Relaxed point defects in GaCrO3 (R-3)

Each is one defect in a periodic cell, named by the atoms that it adds and removes. Nearby atoms may have rearranged, and its site needn't be the most stable one. Unless it was free, the lattice is the bulk crystal's, which may come from another functional.

One Ga vacancy (Cr28Ga27O84, net moment 1 μB), relaxed in r2SCAN:
139
Lattice="7.4536 -1.4344 9.0508 -4.9691 -5.7378 9.0508 0 0 -27.1523" pbc="T T T"
Cr 0 0 -24.906
O -0.758 -1.354 -23.892
O -1.689 -2.707 -21.512
O 1.02 -1.591 -21.469
Cr 0.036 -2.808 -20.572
Cr 2.5 -1.465 -20.19
O -0.747 -1.559 -19.271
O 1.518 -2.872 -19.215
O 4.236 -1.561 -19.221
Ga -2.467 -4.301 -18.441
Ga 0 0 -18.441
Ga 0.017 -2.879 -17.792
O -1.725 -2.973 -17.01
O 3.259 -2.992 -16.976
O 0.76 -1.306 -16.993
O 5.77 -1.316 -16.956
Cr 2.489 -1.435 -16.021
Cr -2.469 -4.289 -15.699
Cr 0 0 -15.671
O -3.418 -5.717 -14.841
O -0.759 -4.415 -14.712
O 1.736 -2.743 -14.705
O -0.972 -1.437 -14.706
O 4.006 -1.429 -14.708
Ga 0.007 -2.869 -13.897
Ga 5.086 -2.794 -13.891
Ga -0.032 -5.753 -13.27
Ga 2.501 -1.452 -13.262
O -1.78 -5.847 -12.461
O 0.739 -4.19 -12.456
O 0.752 -1.562 -12.46
O -1.538 -2.886 -12.435
O 3.429 -2.893 -12.438
O 5.566 -1.522 -12.418
Cr -2.556 -4.302 -11.521
Cr 2.471 -4.312 -11.49
Cr 0 0 -11.495
Cr -0.007 -2.872 -11.141
Cr 4.935 -2.867 -11.139
O -3.245 -5.605 -10.22
O 1.72 -5.624 -10.178
O -0.999 -4.301 -10.202
O 3.983 -4.322 -10.17
O 1.716 -3.001 -10.178
O -0.759 -1.308 -10.178
O 4.207 -1.313 -10.165
Ga -0.011 -5.724 -9.39
Ga 2.468 -1.447 -9.361
Ga -2.484 -4.284 -8.741
Ga 2.478 -4.332 -8.724
Ga 0 0 -8.733
O -1.532 -5.746 -7.96
O 0.723 -4.42 -7.963
O 3.428 -5.774 -7.905
O 3.233 -2.761 -7.925
O -1.735 -2.732 -7.919
O 0.966 -1.44 -7.922
O 5.942 -1.44 -7.942
Cr -0.004 -2.872 -6.962
Cr 4.966 -2.872 -6.97
Cr -0.02 -5.732 -6.648
Cr 2.475 -1.456 -6.6
O 1.691 -5.839 -5.791
O -3.239 -5.861 -5.655
O -0.766 -4.188 -5.662
O 4.213 -4.19 -5.657
O -0.759 -1.559 -5.652
O 4.21 -1.566 -5.654
O 1.519 -2.914 -5.641
Ga 2.491 -4.442 -4.84
Ga -2.488 -4.297 -4.846
Ga 0 0 -4.843
Ga 0.029 -2.889 -4.22
Ga 4.946 -2.874 -4.211
O -1.701 -5.627 -3.384
O 3.353 -5.494 -3.367
O 0.985 -4.356 -3.41
O -1.71 -3.003 -3.406
O 3.234 -2.958 -3.387
O 0.757 -1.316 -3.403
O 5.725 -1.305 -3.409
Cr 0.035 -5.8 -2.471
Cr 2.484 -1.418 -2.44
Cr -2.478 -4.308 -2.09
Cr 2.503 -4.275 -2.089
Cr 0 0 -2.091
O 1.508 -5.746 -1.169
O -0.745 -4.453 -1.151
O -3.457 -5.741 -1.127
O 4.213 -4.422 -1.114
O 1.719 -2.723 -1.119
O -0.959 -1.436 -1.127
O 3.997 -1.42 -1.127
Ga -0.007 -2.885 -0.339
Ga 4.966 -2.848 -0.31
Ga -0.017 -5.747 0.31
Ga 2.463 -1.415 0.327
O -1.736 -5.874 1.132
O 3.235 -5.861 1.109
O 0.773 -4.192 1.091
O -1.503 -2.902 1.087
O 3.446 -2.854 1.125
O 5.723 -1.551 1.129
O 0.739 -1.517 1.146
Cr -2.48 -4.306 2.089
Cr 2.483 -4.299 2.081
Cr 0.005 -2.889 2.402
Cr 4.955 -2.85 2.451
O -3.239 -5.616 3.399
O 1.726 -5.612 3.396
O -0.959 -4.307 3.389
O 3.992 -4.297 3.396
O 1.719 -2.989 3.394
O 4.17 -1.293 3.41
Ga -0.004 -5.744 4.204
Ga 2.361 -1.37 4.21
Ga -2.481 -4.268 4.831
Ga 2.492 -4.281 4.84
O -1.513 -5.717 5.645
O 3.461 -5.74 5.642
O 5.935 -1.432 5.648
O 0.754 -4.397 5.667
O 3.275 -2.756 5.664
Cr 4.983 -2.876 6.611
Cr 0.001 -5.73 6.961
O 1.731 -5.861 7.923
O -3.246 -5.85 7.923
O -0.741 -4.156 7.9
O 4.226 -4.186 7.924
Ga 2.504 -4.311 8.741
Ga 4.997 -2.86 9.377
O -1.705 -5.588 10.138
O 3.249 -5.615 10.179
O 0.986 -4.304 10.183
Cr 0 -5.733 11.14
Cr 2.508 -4.3 11.502
O 1.514 -5.735 12.449
O 4.249 -4.399 12.461
O 3.246 -5.858 14.698
